Relaxed surfaces of MnFeGa (Pnma)

Miller indices refer to the conventional cell with roughly a = 5.0 Å, b = 4.1 Å, c = 7.6 Å. A slab's termination, or an adsorbate's site, needn't be the most stable one. Unless it was free, the lattice is the bulk crystal's, which may come from another functional.

A (100) slab (12 Fe, 12 Ga and 12 Mn atoms, net moment 71.5 μB), relaxed in r2SCAN:
36
Lattice="4.115 0 0 0 7.6981 0 0 0 28.147" pbc="T T F"
Mn 1.029 6.515 7.203
Ga 1.029 1.311 7.511
Fe 1.029 3.764 7.457
Ga 3.086 5.095 7.843
Fe 3.086 7.626 8.402
Mn 3.086 2.559 8.492
Mn 1.029 5.246 9.601
Fe 1.029 0.162 9.761
Ga 1.029 2.707 9.991
Ga 3.086 6.533 10.639
Fe 3.086 4.009 10.883
Mn 3.086 1.379 11.008
Mn 1.029 6.341 12.133
Fe 1.029 3.707 12.254
Ga 1.029 1.172 12.494
Ga 3.086 5.02 13.153
Fe 3.086 7.553 13.387
Mn 3.086 2.498 13.515
Mn 1.029 5.201 14.632
Fe 1.029 0.145 14.76
Ga 1.029 2.678 14.994
Ga 3.086 6.526 15.653
Fe 3.086 3.991 15.893
Mn 3.086 1.357 16.014
Mn 1.029 6.319 17.139
Fe 1.029 3.689 17.264
Ga 1.029 1.165 17.508
Ga 3.086 4.991 18.156
Fe 3.086 7.536 18.386
Mn 3.086 2.452 18.546
Fe 1.029 0.073 19.745
Mn 1.029 5.139 19.655
Ga 1.029 2.603 20.304
Ga 3.086 6.387 20.636
Fe 3.086 3.935 20.69
Mn 3.086 1.183 20.944

A (210) slab (20 Fe, 20 Ga and 20 Mn atoms, net moment 122.2 μB), relaxed in r2SCAN:
60
Lattice="7.6981 0 0 0 9.6296 0 0 0 23.3109" pbc="T T F"
Ga 2.632 4.492 6.979
Ga 1.217 9.307 6.979
Mn 2.564 1.94 7.353
Mn 5.142 4.118 7.396
Fe 0.18 4.262 7.426
Mn 1.285 6.755 7.353
Mn 6.405 8.932 7.396
Fe 3.669 9.077 7.426
Ga 5.101 1.552 7.495
Ga 6.446 6.367 7.495
Fe 7.567 1.793 7.563
Fe 3.98 6.608 7.563
Ga 1.204 3.101 9.336
Ga 2.646 7.916 9.336
Mn 1.376 0.571 9.463
Mn 6.349 2.917 9.529
Fe 3.74 2.977 9.465
Mn 2.473 5.386 9.463
Mn 5.198 7.731 9.529
Fe 0.109 7.791 9.465
Fe 4.002 0.522 9.573
Fe 7.545 5.337 9.573
Ga 6.538 0.393 9.748
Ga 5.009 5.207 9.748
Ga 2.703 1.827 11.431
Ga 1.146 6.641 11.431
Fe 0.168 1.69 11.596
Mn 1.388 4.12 11.638
Fe 3.681 6.505 11.596
Mn 2.461 8.935 11.638
Mn 5.237 1.616 11.673
Fe 4.017 4.046 11.715
Mn 6.31 6.431 11.673
Fe 7.53 8.861 11.715
Ga 6.552 3.909 11.88
Ga 4.995 8.724 11.88
Ga 1.16 0.529 13.563
Ga 2.689 5.343 13.563
Fe 3.696 0.399 13.737
Fe 0.153 5.214 13.737
Mn 6.322 0.35 13.848
Mn 2.5 2.819 13.782
Fe 7.589 2.759 13.845
Mn 5.225 5.165 13.848
Mn 1.349 7.634 13.782
Fe 3.958 7.574 13.845
Ga 5.053 2.635 13.975
Ga 6.495 7.45 13.975
Fe 3.718 3.943 15.748
Fe 0.131 8.757 15.748
Ga 1.252 4.184 15.816
Ga 2.597 8.999 15.816
Fe 4.029 1.474 15.885
Mn 1.293 1.618 15.915
Fe 7.518 6.289 15.885
Mn 2.556 6.433 15.915
Mn 6.413 3.796 15.958
Mn 5.134 8.611 15.958
Ga 6.481 1.244 16.332
Ga 5.066 6.059 16.332

A (101) slab (12 Fe, 12 Ga and 12 Mn atoms, net moment 72.8 μB), relaxed in r2SCAN:
36
Lattice="4.115 0 0 0 9.1792 0 0 0 26.5928" pbc="T T F"
Mn 3.086 0.328 7.222
Ga 1.029 8.013 7.187
Ga 1.029 1.51 8.224
Mn 1.029 5.605 8.191
Fe 3.086 3.013 8.44
Fe 3.086 7.359 8.628
Ga 3.086 5.091 9.738
Fe 1.029 8.355 9.658
Fe 1.029 3.475 9.773
Mn 3.086 0.926 9.897
Mn 1.029 6.062 10.926
Ga 3.086 7.764 11.087
Ga 1.029 1.463 11.317
Mn 3.086 3.16 11.438
Mn 1.029 8.334 12.451
Ga 1.029 4.113 12.58
Fe 3.086 5.721 12.626
Fe 3.086 0.87 12.798
Fe 1.029 1.853 13.795
Fe 1.029 6.181 13.967
Ga 3.086 7.789 14.013
Mn 3.086 3.568 14.141
Mn 1.029 8.743 15.155
Ga 3.086 1.261 15.275
Ga 1.029 4.138 15.506
Mn 3.086 5.841 15.667
Mn 1.029 1.797 16.696
Fe 3.086 8.427 16.82
Fe 3.086 3.548 16.934
Ga 1.029 6.812 16.855
Fe 1.029 4.544 17.965
Fe 1.029 8.889 18.153
Ga 3.086 1.213 18.369
Mn 3.086 6.297 18.402
Mn 1.029 2.396 19.371
Ga 3.086 3.89 19.406

A (103) slab (20 Fe, 20 Ga and 20 Mn atoms, net moment 121.7 μB), relaxed in r2SCAN:
60
Lattice="4.115 0 0 0 16.8592 0 0 0 24.4696" pbc="T T F"
Ga 3.086 2.199 7.186
Mn 3.086 7.9 7.284
Fe 3.086 13.802 7.323
Ga 3.086 16.269 7.27
Fe 3.086 5.066 7.422
Mn 3.086 10.845 7.516
Ga 1.029 12.442 7.831
Mn 1.029 0.751 7.929
Fe 1.029 6.344 7.877
Mn 1.029 3.468 8.034
Ga 1.029 9.226 7.972
Fe 1.029 14.928 8.125
Ga 3.086 6.563 9.455
Fe 3.086 1.235 9.604
Mn 3.086 12.582 9.566
Ga 3.086 3.707 9.701
Fe 3.086 9.482 9.678
Mn 3.086 15.308 9.748
Fe 1.029 10.859 9.965
Mn 1.029 5.101 10.226
Mn 1.029 7.85 10.214
Ga 1.029 16.703 10.322
Ga 1.029 13.796 10.446
Fe 1.029 2.326 10.485
Ga 3.086 11.065 11.607
Fe 3.086 5.644 11.832
Ga 3.086 8.149 11.844
Mn 3.086 0.121 11.957
Fe 3.086 13.971 12.022
Mn 3.086 2.84 12.131
Mn 1.029 9.571 12.339
Fe 1.029 15.299 12.447
Mn 1.029 12.29 12.513
Ga 1.029 4.263 12.625
Fe 1.029 6.768 12.638
Ga 1.029 1.347 12.863
Fe 3.086 10.086 13.985
Ga 3.086 15.475 14.024
Ga 3.086 12.567 14.147
Mn 3.086 7.31 14.244
Mn 3.086 4.561 14.255
Fe 3.086 1.552 14.504
Mn 1.029 13.963 14.722
Fe 1.029 2.929 14.791
Ga 1.029 8.704 14.769
Fe 1.029 11.176 14.866
Mn 1.029 16.688 14.903
Ga 1.029 5.848 15.014
Fe 3.086 14.342 16.345
Mn 3.086 8.944 16.436
Ga 3.086 3.185 16.497
Mn 3.086 11.661 16.54
Fe 3.086 6.067 16.593
Ga 3.086 16.828 16.639
Mn 1.029 1.566 16.954
Fe 1.029 7.345 17.047
Fe 1.029 15.468 17.147
Mn 1.029 4.511 17.186
Ga 1.029 13.001 17.199
Ga 1.029 10.213 17.284

A (001) slab (8 Fe, 8 Ga and 8 Mn atoms, net moment 48.3 μB), relaxed in r2SCAN:
24
Lattice="4.115 0 0 0 4.9997 0 0 0 28.5719" pbc="T T F"
Mn 1.029 3.213 7.104
Ga 3.086 1.65 7.297
Fe 3.086 4.345 8.318
Fe 1.029 0.698 8.539
Ga 1.029 3.43 9.652
Mn 3.086 1.904 9.903
Mn 3.086 4.4 11.01
Ga 1.029 0.88 11.174
Fe 1.029 3.144 12.205
Fe 3.086 1.771 12.51
Ga 3.086 4.039 13.525
Mn 1.029 0.524 13.726
Mn 1.029 3.024 14.846
Ga 3.086 1.54 15.047
Fe 3.086 4.271 16.062
Fe 1.029 0.644 16.367
Ga 1.029 3.379 17.398
Mn 3.086 1.9 17.562
Mn 3.086 4.404 18.668
Ga 1.029 0.93 18.92
Fe 1.029 3.197 20.032
Fe 3.086 1.845 20.254
Ga 3.086 4.15 21.275
Mn 1.029 0.714 21.468

A (010) slab (12 Fe, 12 Ga and 12 Mn atoms, net moment 73.2 μB), relaxed in r2SCAN:
36
Lattice="4.9997 0 0 0 7.6981 0 0 0 24.5674" pbc="T T F"
Ga 4.148 1.195 7.039
Ga 1.648 2.654 7.039
Mn 1.884 5.184 7.1
Mn 4.383 6.363 7.1
Fe 1.812 0.155 7.193
Fe 4.312 3.694 7.193
Mn 0.592 1.359 9.183
Mn 3.092 2.49 9.183
Fe 0.668 3.985 9.19
Ga 3.39 5.026 9.206
Ga 0.89 6.521 9.206
Fe 3.167 7.562 9.19
Ga 4.091 1.161 11.237
Ga 1.591 2.688 11.237
Fe 1.814 0.146 11.259
Fe 4.314 3.703 11.259
Mn 1.932 5.219 11.268
Mn 4.432 6.328 11.268
Mn 0.568 1.37 13.299
Mn 3.068 2.479 13.299
Fe 0.686 3.995 13.308
Ga 3.409 5.01 13.33
Ga 0.909 6.537 13.33
Fe 3.186 7.552 13.308
Fe 1.832 0.136 15.378
Ga 4.11 1.177 15.362
Ga 1.61 2.672 15.362
Fe 4.332 3.713 15.378
Mn 1.908 5.208 15.385
Mn 4.408 6.339 15.385
Fe 0.688 4.004 17.375
Fe 3.188 7.543 17.375
Mn 0.616 1.335 17.468
Mn 3.116 2.514 17.468
Ga 3.352 5.044 17.529
Ga 0.852 6.503 17.529

A (102) slab (16 Fe, 16 Ga and 16 Mn atoms, net moment 97 μB), relaxed in r2SCAN with the first 18 atoms held:
48
Lattice="4.115 0 0 0 12.6194 0 0 0 26.0315" pbc="T T F"
Fe 1.029 7.312 10.778
Mn 3.086 11.701 11.226
Fe 3.086 1.901 11.47
Ga 1.029 10.082 11.648
Ga 1.029 0.383 11.953
Ga 3.086 4.313 12.064
Ga 3.086 7.233 12.37
Fe 1.029 2.795 12.548
Mn 1.029 5.615 12.792
Fe 3.086 10.003 13.24
Mn 1.029 8.269 13.441
Mn 3.086 0.389 13.626
Fe 1.029 11.274 13.828
Mn 3.086 3.043 14.276
Fe 3.086 5.863 14.519
Ga 1.029 1.425 14.698
Ga 1.029 4.344 15.003
Ga 3.086 8.275 15.114
Fe 3.086 2.248 7.099
Mn 1.029 0.47 7.349
Mn 3.086 4.952 7.479
Fe 1.029 3.335 7.788
Mn 3.086 7.719 8.228
Ga 1.029 6.106 8.473
Fe 3.086 10.571 8.544
Ga 1.029 9.163 8.817
Ga 3.086 0.378 8.936
Ga 3.086 3.262 9.378
Fe 1.029 11.547 9.541
Mn 1.029 1.663 9.808
Fe 3.086 6.034 10.183
Mn 1.029 4.331 10.4
Mn 3.086 9.057 10.558
Ga 3.086 11.2 15.428
Fe 1.029 6.766 15.599
Mn 1.029 9.593 15.85
Fe 3.086 1.339 16.287
Mn 1.029 12.238 16.498
Mn 3.086 4.317 16.684
Fe 1.029 2.633 16.918
Mn 3.086 6.955 17.323
Fe 3.086 9.666 17.513
Ga 1.029 5.3 17.745
Ga 1.029 8.219 18.105
Ga 3.086 12.083 18.245
Ga 3.086 2.444 18.522
Fe 1.029 10.647 18.489
Mn 1.029 0.93 18.883

A (201) slab (20 Fe, 20 Ga and 20 Mn atoms, net moment 120.7 μB), relaxed in r2SCAN:
60
Lattice="4.115 0 0 0 16.1877 0 0 0 26.1038" pbc="T T F"
Ga 1.029 2.117 7.256
Fe 3.086 3.568 7.685
Ga 1.029 8.96 7.726
Fe 1.029 15.878 7.88
Mn 1.029 6.379 8.077
Mn 3.086 10.541 8.072
Mn 1.029 13.061 8.361
Mn 3.086 1.162 8.505
Ga 3.086 14.691 8.628
Fe 3.086 7.96 8.933
Fe 1.029 3.841 9.016
Ga 3.086 5.418 9.316
Ga 1.029 10.886 9.594
Ga 1.029 1.422 9.984
Fe 3.086 12.46 9.96
Fe 1.029 8.454 10.213
Mn 1.029 15.014 10.344
Mn 3.086 3.054 10.495
Mn 1.029 5.925 10.808
Mn 3.086 10.026 10.946
Fe 3.086 0.443 11.191
Ga 3.086 7.493 11.393
Fe 1.029 12.584 11.406
Ga 3.086 14.133 11.757
Ga 1.029 3.621 11.879
Fe 3.086 5.148 12.35
Fe 1.029 1.125 12.434
Ga 1.029 10.255 12.436
Mn 1.029 7.73 12.875
Mn 3.086 11.845 12.975
Mn 1.029 14.753 13.129
Mn 3.086 2.68 13.229
Ga 3.086 0.155 13.668
Fe 3.086 9.285 13.67
Fe 1.029 5.262 13.754
Ga 3.086 6.789 14.224
Ga 1.029 12.465 14.347
Ga 1.029 2.917 14.711
Fe 3.086 14.013 14.698
Fe 1.029 9.967 14.913
Mn 1.029 0.384 15.157
Mn 3.086 4.485 15.296
Mn 1.029 7.356 15.609
Mn 3.086 11.584 15.759
Fe 3.086 1.956 15.891
Ga 3.086 8.988 16.119
Fe 1.029 14.138 16.143
Ga 3.086 15.712 16.51
Ga 1.029 4.992 16.787
Fe 3.086 6.569 17.088
Fe 1.029 2.45 17.171
Ga 1.029 11.907 17.476
Mn 1.029 9.248 17.599
Mn 3.086 13.537 17.743
Mn 3.086 4.031 18.027
Mn 1.029 16.056 18.031
Fe 3.086 10.72 18.224
Ga 3.086 1.45 18.377
Fe 1.029 6.843 18.419
Ga 3.086 8.293 18.848

A (013) slab (20 Fe, 20 Ga and 20 Mn atoms, net moment 122.1 μB), relaxed in r2SCAN:
60
Lattice="4.9997 0 0 0 14.5485 0 0 0 23.9267" pbc="T T F"
Ga 1.712 1.717 7.146
Ga 0.788 8.991 7.146
Mn 2.003 6.656 7.185
Mn 0.497 13.93 7.185
Fe 0.846 4.049 7.29
Fe 1.654 11.323 7.29
Ga 3.428 4.602 7.792
Ga 4.072 11.876 7.792
Fe 4.344 2.163 8
Fe 3.155 9.437 8
Mn 4.459 7.088 8.112
Mn 3.041 14.362 8.112
Mn 1.95 3.066 9.336
Mn 0.55 10.34 9.336
Fe 0.666 0.656 9.411
Ga 0.925 5.495 9.364
Fe 1.834 7.93 9.411
Ga 1.575 12.769 9.364
Ga 3.397 1.196 10.233
Mn 4.435 3.625 10.188
Fe 3.215 6.006 10.165
Ga 4.103 8.47 10.233
Mn 3.064 10.9 10.188
Fe 4.284 13.28 10.165
Ga 0.896 2.034 11.549
Mn 0.56 6.845 11.512
Ga 1.604 9.308 11.549
Mn 1.94 14.119 11.512
Fe 1.818 4.448 11.553
Fe 0.681 11.722 11.553
Mn 4.439 0.139 12.414
Fe 3.181 2.535 12.374
Ga 4.104 4.949 12.378
Mn 3.06 7.413 12.414
Fe 4.318 9.81 12.374
Ga 3.396 12.223 12.378
Mn 0.565 3.358 13.739
Ga 1.603 5.788 13.694
Mn 1.935 10.632 13.739
Ga 0.897 13.062 13.694
Fe 1.784 0.977 13.762
Fe 0.715 8.252 13.762
Fe 4.334 6.328 14.515
Fe 3.166 13.602 14.515
Ga 4.075 1.488 14.563
Mn 3.05 3.917 14.591
Ga 3.425 8.762 14.563
Mn 4.45 11.192 14.591
Mn 1.959 7.17 15.814
Mn 0.541 14.444 15.814
Fe 0.656 4.821 15.927
Fe 1.844 12.095 15.927
Ga 1.572 2.381 16.134
Ga 0.928 9.655 16.134
Fe 4.154 2.935 16.637
Fe 3.345 10.209 16.637
Mn 2.997 0.327 16.741
Mn 4.502 7.602 16.741
Ga 3.288 5.267 16.78
Ga 4.212 12.541 16.78

A (113) slab (24 Fe, 24 Ga and 24 Mn atoms, net moment 145.8 μB), relaxed in r2SCAN:
72
Lattice="6.4753 0 0 1.3697 12.2521 0 0 0 24.9551" pbc="T T F"
Ga 3.489 3.35 7.238
Mn 3.853 9.731 7.237
Mn 1.948 11.787 7.174
Fe 5.813 7.629 7.292
Ga 1.37 5.632 7.365
Ga 1.313 9.274 7.406
Fe 5.21 1.58 7.473
Mn 5.397 5.043 7.614
Ga 5.929 11.371 7.585
Fe 2.823 0.927 7.679
Mn 0.961 3.084 7.847
Fe 3.431 7.126 7.751
Fe 3.133 5.107 9.098
Mn 1.171 7.407 9.231
Mn 5.736 9.329 9.156
Ga 0.769 0.955 9.265
Fe 3.902 11.404 9.317
Ga 5.286 3.179 9.425
Ga 5.169 6.73 9.562
Fe 1.519 10.694 9.618
Mn 2.847 2.507 9.737
Ga 3.266 8.915 9.698
Mn 4.77 0.565 9.804
Fe 0.804 4.765 9.843
Fe 0.56 2.668 11.139
Mn 3.075 6.832 11.139
Mn 5.007 4.895 11.283
Ga 5.977 10.732 11.252
Ga 2.676 0.642 11.43
Fe 1.253 8.962 11.367
Ga 2.562 4.279 11.522
Fe 5.349 8.231 11.588
Mn 0.22 0.049 11.699
Ga 7.101 6.476 11.697
Fe 4.672 2.287 11.815
Mn 3.515 10.345 11.812
Fe 4.418 0.185 13.14
Mn 6.945 4.379 13.143
Mn 2.395 2.422 13.256
Ga 3.359 8.247 13.258
Fe 5.111 6.493 13.367
Ga 1.422 10.445 13.433
Ga 6.414 1.83 13.525
Fe 2.732 5.762 13.588
Ga 4.483 3.992 13.703
Mn 5.453 9.829 13.672
Mn 0.91 7.892 13.817
Fe 3.425 12.056 13.816
Fe 3.181 9.959 15.112
Mn 4.32 1.907 15.151
Mn 7.613 12.216 15.218
Fe 2.466 4.03 15.337
Ga 0.719 5.809 15.258
Ga 5.291 7.994 15.393
Ga 5.174 11.545 15.53
Fe 6.558 3.32 15.639
Ga 1.846 1.516 15.69
Mn 2.814 7.317 15.724
Mn 4.724 5.395 15.799
Fe 7.327 9.617 15.857
Mn 3.024 11.639 17.108
Fe 7.029 7.598 17.204
Fe 6.267 1.545 17.276
Mn 5.063 9.681 17.341
Ga 4.531 3.353 17.37
Fe 3.88 0.892 17.483
Ga 2.672 5.45 17.55
Ga 2.614 9.092 17.59
Mn 6.607 4.993 17.719
Fe 4.647 7.095 17.663
Ga 6.971 11.374 17.717
Mn 2.037 2.937 17.781
